Relaxed crystal structures

Sc2Cr3Si4 (P41212), relaxed in r2SCAN:
{"group": "P4_12_12", "cell": {"a": 6.527, "c": 12.246}, "sites": [["Sc", "8b", 0.0046, 0.3369, 0.2195], ["Cr", "4a", 0.1651, 0.1651, 0], ["Cr", "8b", 0.0005, 0.1746, 0.6189], ["Si", "8b", 0.0295, 0.2841, 0.8106], ["Si", "8b", 0.123, 0.798, 0.9304]]}
